Relaxed structures from a DFT study of P on W's site at the 1/2⟨111⟩ 71° mixed dislocation in W (Im-3m)

They can include metastable forms and reference structures, such as a clean host or a free molecule. Learned potentials proposed many of the starting structures, and made any amorphous part.

The defect in the dipole's cell (PW608), relaxed in PBEsol with the first 426 atoms held:
609
Lattice="37.532 0 -0.4553 1.2473 31.2353 0.4388 0 0 8.1959" pbc="T T T"
W 36.922 8.81 -0.157
W 33.022 10.916 -0.154
W 36.726 13.341 -0.213
W 25.342 1.913 -0.13
W 33.29 2.059 -0.055
W 29.279 4.149 -0.1
W 21.42 4.219 -0.142
W 37.208 4.397 -0.07
W 25.363 6.362 -0.116
W 33.159 6.452 -0.11
W 17.566 6.561 -0.118
W 29.231 8.595 -0.12
W 21.526 8.669 -0.101
W 25.385 10.83 -0.106
W 17.797 11.057 -0.054
W 29.192 13.066 -0.135
W 21.614 13.177 -0.065
W 37.399 0.061 0.01
W 13.908 8.953 -0.039
W 6.756 9.249 0.12
W 10.371 11.446 0.058
W 2.994 11.273 0.212
W 26.29 24.372 0.174
W 22.369 26.709 0.159
W 22.564 31.059 0.244
W 3.523 6.744 0.343
W 26.559 28.706 0.284
W 30.724 26.583 0.443
W 30.574 30.956 0.372
W 3.838 2.419 0.469
W 34.691 28.949 0.456
W 7.907 4.784 0.565
W 35.304 20.107 0.642
W 34.958 24.601 0.555
W 20.04 2.066 0.737
W 11.978 2.424 0.666
W 35.546 11.012 0.735
W 35.432 15.554 0.689
W 31.661 17.626 0.715
W 31.445 22.164 0.694
W 27.98 1.911 0.811
W 24.043 4.155 0.781
W 31.907 4.207 0.823
W 16.131 4.413 0.751
W 27.957 6.356 0.797
W 20.171 6.474 0.792
W 35.771 6.537 0.798
W 12.288 6.76 0.789
W 24.091 8.611 0.802
W 31.803 8.641 0.783
W 16.423 8.842 0.838
W 27.934 10.818 0.79
W 20.313 10.959 0.836
W 24.13 13.098 0.822
W 31.718 13.124 0.751
W 27.919 15.289 0.785
W 24.166 17.601 0.849
W 27.91 19.725 0.782
W 35.968 2.169 0.872
W 12.826 11.303 0.92
W 20.399 15.504 0.876
W 24.369 22.143 0.865
W 9.076 9.259 1.008
W 1.271 26.945 0.972
W 5.451 11.428 1.072
W 1.678 13.475 1.123
W 1.591 18.018 1.079
W 25.101 26.576 1.12
W 21.138 28.942 1.104
W 1.912 8.925 1.174
W 25.244 30.956 1.188
W 2.36 4.516 1.311
W 6.277 6.861 1.318
W 29.261 28.708 1.277
W 33.258 31.059 1.315
W 2.561 0.18 1.399
W 6.558 2.53 1.437
W 29.542 24.377 1.395
W 33.459 26.722 1.402
W 37.383 29.07 1.386
W 37.806 20.226 1.523
W 33.908 22.313 1.539
W 37.581 24.701 1.46
W 14.682 2.297 1.61
W 10.719 4.663 1.593
W 34.229 13.221 1.635
W 37.92 15.684 1.569
W 34.142 17.763 1.59
W 30.37 19.81 1.641
W 22.698 1.971 1.667
W 30.627 1.967 1.747
W 26.66 4.128 1.707
W 18.784 4.309 1.671
W 34.549 4.293 1.742
W 22.768 6.404 1.702
W 30.556 6.389 1.712
W 14.949 6.658 1.708
W 26.66 8.584 1.707
W 18.968 8.748 1.732
W 34.368 8.715 1.682
W 30.483 10.849 1.685
W 22.843 10.88 1.731
W 26.659 13.057 1.709
W 30.436 15.331 1.663
W 26.661 17.521 1.716
W 26.745 21.979 1.705
W 11.452 9.096 1.848
W 15.3 11.17 1.795
W 19.111 13.28 1.779
W 22.894 15.396 1.759
W 22.994 19.936 1.793
W 7.911 11.514 1.931
W 23.532 24.479 1.924
W 4.376 9.074 2.019
W 4.16 13.613 1.998
W 23.842 28.814 2.048
W 19.877 31.177 2.043
W 0.517 11.131 2.072
W 27.912 26.455 2.149
W 27.909 30.916 2.146
W 0.861 6.637 2.158
W 31.981 28.82 2.245
W 35.952 31.177 2.249
W 1.129 2.289 2.257
W 5.096 4.655 2.27
W 36.144 26.841 2.329
W 9.261 2.533 2.429
W 36.43 22.428 2.415
W 32.297 24.494 2.371
W 17.369 2.176 2.541
W 9.531 6.867 2.54
W 36.726 13.341 2.519
W 32.94 15.429 2.542
W 36.627 17.897 2.471
W 32.826 19.965 2.501
W 25.342 1.913 2.602
W 29.279 4.149 2.632
W 21.42 4.219 2.59
W 13.451 4.529 2.555
W 25.363 6.362 2.616
W 33.159 6.452 2.622
W 17.566 6.561 2.614
W 29.231 8.595 2.612
W 21.526 8.669 2.631
W 36.922 8.81 2.575
W 25.385 10.83 2.626
W 33.022 10.916 2.578
W 29.192 13.066 2.597
W 25.4 15.314 2.639
W 29.167 17.53 2.582
W 29.065 21.989 2.593
W 37.399 0.061 2.742
W 33.29 2.059 2.677
W 37.208 4.397 2.662
W 13.908 8.953 2.693
W 17.797 11.057 2.678
W 21.614 13.177 2.667
W 21.683 17.723 2.705
W 25.449 19.793 2.655
W 10.371 11.446 2.79
W 2.529 29.18 2.769
W 6.756 9.249 2.852
W 2.994 11.273 2.944
W 2.88 15.809 2.904
W 26.289 24.372 2.905
W 22.369 26.709 2.891
W 26.559 28.706 3.016
W 22.564 31.059 2.976
W 3.523 6.744 3.075
W 30.574 30.956 3.104
W 3.838 2.419 3.201
W 30.724 26.583 3.175
W 34.69 28.949 3.188
W 7.907 4.784 3.297
W 34.958 24.601 3.287
W 11.978 2.424 3.398
W 35.432 15.554 3.421
W 31.661 17.626 3.447
W 35.304 20.107 3.374
W 31.445 22.164 3.426
W 27.98 1.911 3.543
W 20.04 2.066 3.469
W 24.043 4.155 3.513
W 16.131 4.413 3.483
W 27.957 6.356 3.529
W 20.171 6.474 3.524
W 35.771 6.537 3.53
W 12.288 6.76 3.521
W 24.091 8.611 3.534
W 31.803 8.641 3.515
W 27.934 10.818 3.522
W 35.546 11.012 3.467
W 31.718 13.124 3.483
W 27.919 15.289 3.517
W 27.909 19.725 3.514
W 35.968 2.169 3.604
W 31.907 4.207 3.555
W 16.423 8.842 3.57
W 20.313 10.959 3.568
W 24.13 13.098 3.554
W 20.399 15.504 3.608
W 24.166 17.601 3.581
W 24.369 22.143 3.597
W 9.076 9.259 3.741
W 12.826 11.303 3.652
W 1.271 26.945 3.704
W 5.451 11.428 3.804
W 1.591 18.018 3.811
W 21.138 28.942 3.835
W 1.912 8.925 3.906
W 1.678 13.475 3.855
W 25.101 26.576 3.852
W 25.244 30.956 3.92
W 2.36 4.516 4.043
W 6.277 6.861 4.05
W 29.261 28.708 4.009
W 33.258 31.059 4.047
W 2.561 0.18 4.131
W 29.542 24.378 4.127
W 33.459 26.722 4.134
W 37.383 29.07 4.118
W 6.558 2.53 4.169
W 37.581 24.701 4.192
W 14.682 2.297 4.342
W 10.719 4.663 4.325
W 37.92 15.684 4.301
W 34.142 17.763 4.322
W 37.806 20.226 4.255
W 33.908 22.313 4.271
W 22.698 1.971 4.399
W 26.66 4.128 4.439
W 18.784 4.309 4.403
W 22.768 6.404 4.434
W 30.556 6.389 4.444
W 14.949 6.658 4.44
W 26.66 8.584 4.439
W 34.368 8.715 4.414
W 30.483 10.849 4.417
W 26.659 13.057 4.441
W 34.229 13.221 4.367
W 30.436 15.331 4.395
W 26.661 17.521 4.448
W 30.37 19.81 4.373
W 26.745 21.979 4.436
W 30.627 1.967 4.479
W 34.549 4.293 4.474
W 18.968 8.748 4.464
W 22.843 10.88 4.463
W 15.3 11.17 4.526
W 19.111 13.28 4.511
W 22.894 15.396 4.491
W 22.995 19.936 4.525
W 11.452 9.096 4.58
W 7.911 11.514 4.663
W 4.16 13.613 4.73
W 23.532 24.479 4.656
W 4.376 9.074 4.751
W 0.517 11.131 4.804
W 23.842 28.814 4.78
W 19.877 31.177 4.775
W 0.861 6.637 4.89
W 27.912 26.455 4.881
W 27.908 30.916 4.878
W 1.129 2.289 4.989
W 5.096 4.655 5.002
W 31.981 28.82 4.977
W 35.952 31.177 4.981
W 36.43 22.428 5.147
W 32.297 24.494 5.102
W 36.144 26.841 5.061
W 9.261 2.533 5.161
W 36.627 17.897 5.203
W 32.826 19.965 5.233
W 25.342 1.913 5.334
W 17.369 2.176 5.273
W 21.42 4.219 5.322
W 13.451 4.529 5.287
W 25.363 6.362 5.348
W 17.566 6.561 5.346
W 9.53 6.866 5.272
W 29.231 8.595 5.344
W 36.922 8.81 5.307
W 33.022 10.916 5.31
W 29.192 13.066 5.329
W 36.726 13.341 5.251
W 32.94 15.429 5.274
W 29.167 17.53 5.314
W 29.065 21.989 5.325
W 33.29 2.059 5.409
W 29.279 4.149 5.364
W 37.207 4.397 5.394
W 33.159 6.452 5.354
W 21.526 8.669 5.363
W 13.908 8.953 5.425
W 25.385 10.83 5.358
W 17.797 11.057 5.41
W 21.614 13.177 5.399
W 25.4 15.314 5.371
W 21.683 17.723 5.437
W 25.449 19.793 5.387
W 37.399 0.061 5.474
W 10.371 11.446 5.522
W 2.529 29.18 5.501
W 6.756 9.249 5.584
W 2.88 15.809 5.636
W 26.29 24.372 5.637
W 22.369 26.709 5.623
W 2.994 11.273 5.676
W 26.559 28.706 5.748
W 22.564 31.059 5.708
W 3.523 6.744 5.807
W 30.574 30.956 5.836
W 3.838 2.419 5.933
W 30.724 26.583 5.907
W 34.69 28.949 5.92
W 7.907 4.784 6.029
W 34.958 24.601 6.019
W 11.978 2.424 6.13
W 35.304 20.107 6.106
W 20.04 2.066 6.201
W 24.043 4.155 6.245
W 16.131 4.413 6.215
W 31.803 8.641 6.246
W 35.546 11.012 6.199
W 31.718 13.124 6.215
W 27.919 15.289 6.249
W 35.432 15.554 6.153
W 31.661 17.626 6.179
W 27.909 19.725 6.246
W 31.445 22.164 6.158
W 27.98 1.911 6.275
W 35.968 2.169 6.336
W 31.907 4.207 6.287
W 27.957 6.356 6.261
W 20.171 6.474 6.256
W 35.771 6.537 6.262
W 12.288 6.76 6.253
W 24.091 8.611 6.266
W 16.423 8.842 6.302
W 27.934 10.818 6.254
W 20.313 10.959 6.3
W 24.13 13.098 6.286
W 20.399 15.504 6.34
W 24.166 17.601 6.313
W 24.369 22.143 6.329
W 12.826 11.303 6.384
W 1.271 26.945 6.436
W 9.076 9.26 6.472
W 5.451 11.428 6.536
W 1.591 18.018 6.543
W 1.912 8.925 6.638
W 1.678 13.475 6.587
W 25.101 26.576 6.584
W 21.138 28.942 6.567
W 29.261 28.708 6.741
W 25.244 30.956 6.652
W 2.36 4.516 6.775
W 6.277 6.861 6.782
W 33.258 31.059 6.779
W 2.561 0.18 6.863
W 6.558 2.53 6.901
W 29.542 24.377 6.859
W 37.581 24.701 6.924
W 33.459 26.722 6.866
W 37.383 29.07 6.85
W 37.92 15.684 7.033
W 37.806 20.226 6.987
W 33.908 22.313 7.003
W 22.698 1.971 7.132
W 14.682 2.297 7.074
W 18.784 4.309 7.135
W 10.719 4.663 7.057
W 34.368 8.715 7.146
W 30.483 10.849 7.149
W 34.229 13.221 7.099
W 30.436 15.331 7.127
W 34.142 17.763 7.054
W 30.37 19.81 7.105
W 30.627 1.967 7.211
W 26.66 4.128 7.171
W 34.549 4.293 7.206
W 22.768 6.404 7.166
W 30.556 6.389 7.176
W 14.949 6.658 7.172
W 26.66 8.584 7.171
W 18.968 8.748 7.196
W 22.843 10.88 7.195
W 26.659 13.057 7.173
W 19.111 13.28 7.243
W 22.894 15.396 7.223
W 26.661 17.521 7.18
W 26.745 21.979 7.169
W 11.452 9.096 7.312
W 15.3 11.17 7.259
W 22.995 19.936 7.257
W 7.911 11.514 7.395
W 23.532 24.479 7.388
W 4.376 9.074 7.483
W 0.517 11.131 7.536
W 4.16 13.613 7.462
W 23.842 28.814 7.512
W 19.877 31.177 7.507
W 0.861 6.637 7.622
W 27.912 26.455 7.613
W 27.909 30.916 7.61
W 1.129 2.289 7.721
W 5.096 4.655 7.734
W 31.981 28.82 7.709
W 35.952 31.177 7.713
W 32.297 24.494 7.835
W 36.144 26.841 7.793
W 9.261 2.532 7.893
W 36.627 17.897 7.935
W 36.43 22.428 7.879
W 17.369 2.176 8.005
W 13.451 4.529 8.019
W 9.531 6.866 8.004
W 32.94 15.429 8.006
W 29.167 17.53 8.046
W 32.826 19.965 7.965
W 25.4 15.314 8.103
W 25.449 19.793 8.119
W 29.065 21.989 8.057
W 21.683 17.723 8.169
W 2.529 29.18 8.234
W 2.88 15.809 8.368
W 6.654 13.709 0.132
W 7.912 0.321 0.568
W 15.942 0.06 0.671
W 16.619 13.395 0.892
W 16.708 17.961 0.935
W 20.519 20.07 0.919
W 9.16 13.719 0.996
W 12.926 15.846 0.955
W 9.169 18.196 1
W 5.341 20.392 1.028
W 12.98 20.351 0.992
W 1.454 22.524 1.031
W 16.836 22.492 0.978
W 9.156 22.656 1.02
W 20.869 24.58 1.005
W 5.268 24.85 1.002
W 13.053 24.841 1.026
W 17.034 26.928 1.042
W 9.168 27.099 1.005
W 5.195 29.271 0.968
W 13.122 29.266 1.046
W 5.386 15.909 1.051
W 10.575 0.281 1.526
W 15.42 15.738 1.838
W 19.199 17.848 1.822
W 11.654 13.641 1.864
W 7.903 15.953 1.928
W 11.691 18.142 1.892
W 15.506 20.28 1.878
W 7.888 20.421 1.925
W 19.395 22.397 1.876
W 4.022 22.598 1.931
W 11.728 22.63 1.91
W 15.649 24.765 1.924
W 7.863 24.882 1.918
W 3.916 27.031 1.892
W 11.777 27.085 1.934
W 7.841 29.326 1.904
W 4.105 18.116 1.963
W 19.687 26.825 1.963
W 15.777 29.17 1.977
W 5.247 0.281 2.342
W 13.256 0.18 2.468
W 14.136 13.516 2.739
W 17.91 15.621 2.722
W 10.418 15.931 2.804
W 14.202 18.071 2.777
W 6.635 18.176 2.847
W 18.021 20.187 2.766
W 10.439 20.414 2.808
W 21.91 22.286 2.752
W 6.602 22.644 2.833
W 14.287 22.569 2.802
W 18.248 24.674 2.829
W 2.662 24.787 2.823
W 10.46 24.873 2.82
W 6.548 27.089 2.813
W 10.478 29.321 2.843
W 6.654 13.71 2.863
W 2.8 20.323 2.868
W 14.394 27.01 2.854
W 18.451 29.062 2.904
W 7.912 0.322 3.301
W 15.942 0.06 3.404
W 16.619 13.394 3.624
W 9.16 13.718 3.729
W 12.927 15.849 3.689
W 16.704 17.963 3.668
W 9.168 18.192 3.737
W 20.52 20.069 3.652
W 12.975 20.363 3.724
W 16.84 22.49 3.714
W 20.87 24.581 3.738
W 5.27 24.847 3.736
W 9.166 27.102 3.741
W 5.194 29.272 3.701
W 5.385 15.909 3.784
W 5.343 20.395 3.762
W 1.454 22.523 3.764
W 9.168 22.654 3.751
W 13.048 24.829 3.756
W 17.03 26.928 3.777
W 13.123 29.262 3.78
W 10.576 0.281 4.258
W 11.655 13.641 4.595
W 15.42 15.737 4.569
W 19.198 17.847 4.553
W 11.69 18.141 4.621
W 15.508 20.279 4.608
W 19.393 22.397 4.607
W 11.731 22.627 4.644
W 7.864 24.882 4.648
W 3.915 27.031 4.623
W 7.842 29.325 4.636
W 7.904 15.954 4.66
W 4.105 18.117 4.694
W 7.889 20.421 4.655
W 4.021 22.598 4.663
W 15.648 24.763 4.653
W 19.686 26.825 4.694
W 11.778 27.084 4.664
W 15.778 29.171 4.709
W 5.246 0.281 5.075
W 13.255 0.178 5.201
W 14.137 13.517 5.472
W 17.909 15.621 5.455
W 10.42 15.927 5.538
W 14.201 18.074 5.514
W 18.021 20.184 5.5
W 10.436 20.403 5.54
W 21.911 22.286 5.485
W 14.297 22.566 5.534
W 6.543 27.089 5.547
W 6.654 13.71 5.596
W 6.631 18.176 5.581
W 2.801 20.324 5.6
W 6.605 22.645 5.57
W 18.251 24.677 5.563
W 2.663 24.786 5.556
W 10.454 24.883 5.55
W 14.391 27.007 5.591
W 18.45 29.061 5.637
W 10.479 29.324 5.576
W 7.912 0.321 6.033
W 15.943 0.061 6.135
W 16.62 13.393 6.356
W 12.925 15.849 6.419
W 16.706 17.964 6.399
W 20.519 20.07 6.383
W 12.97 20.371 6.448
W 16.849 22.49 6.444
W 5.195 29.271 6.432
W 9.16 13.72 6.461
W 5.386 15.909 6.515
W 9.163 18.184 6.466
W 5.345 20.393 6.493
W 1.453 22.524 6.496
W 9.188 22.655 6.477
W 20.869 24.58 6.47
W 5.271 24.849 6.467
W 13.037 24.813 6.483
W 17.03 26.925 6.507
W 9.161 27.11 6.47
W 13.12 29.262 6.511
W 10.576 0.28 6.99
W 11.654 13.641 7.328
W 15.419 15.74 7.3
W 19.199 17.848 7.286
W 15.496 20.286 7.341
W 19.392 22.397 7.342
W 7.904 15.955 7.394
W 4.105 18.116 7.427
W 11.691 18.152 7.355
W 7.9 20.429 7.388
W 4.024 22.598 7.393
P 11.723 22.639 7.377
W 15.635 24.757 7.386
W 7.875 24.876 7.381
W 19.686 26.825 7.426
W 3.915 27.031 7.355
W 11.777 27.071 7.396
W 15.777 29.169 7.439
W 7.843 29.323 7.37
W 5.245 0.282 7.806
W 13.255 0.179 7.933
W 14.136 13.517 8.203
W 17.909 15.621 8.186
W 14.207 18.061 8.244
W 18.018 20.185 8.231
W 21.912 22.286 8.217
W 10.421 15.931 8.269
W 6.634 18.179 8.312
W 2.801 20.324 8.332
W 10.45 20.43 8.278
W 6.591 22.644 8.299
W 14.266 22.569 8.271
W 18.247 24.676 8.294
W 2.663 24.786 8.287
W 10.466 24.862 8.291
W 14.399 27.018 8.321
W 6.546 27.087 8.278
W 10.48 29.32 8.307
W 18.45 29.062 8.368
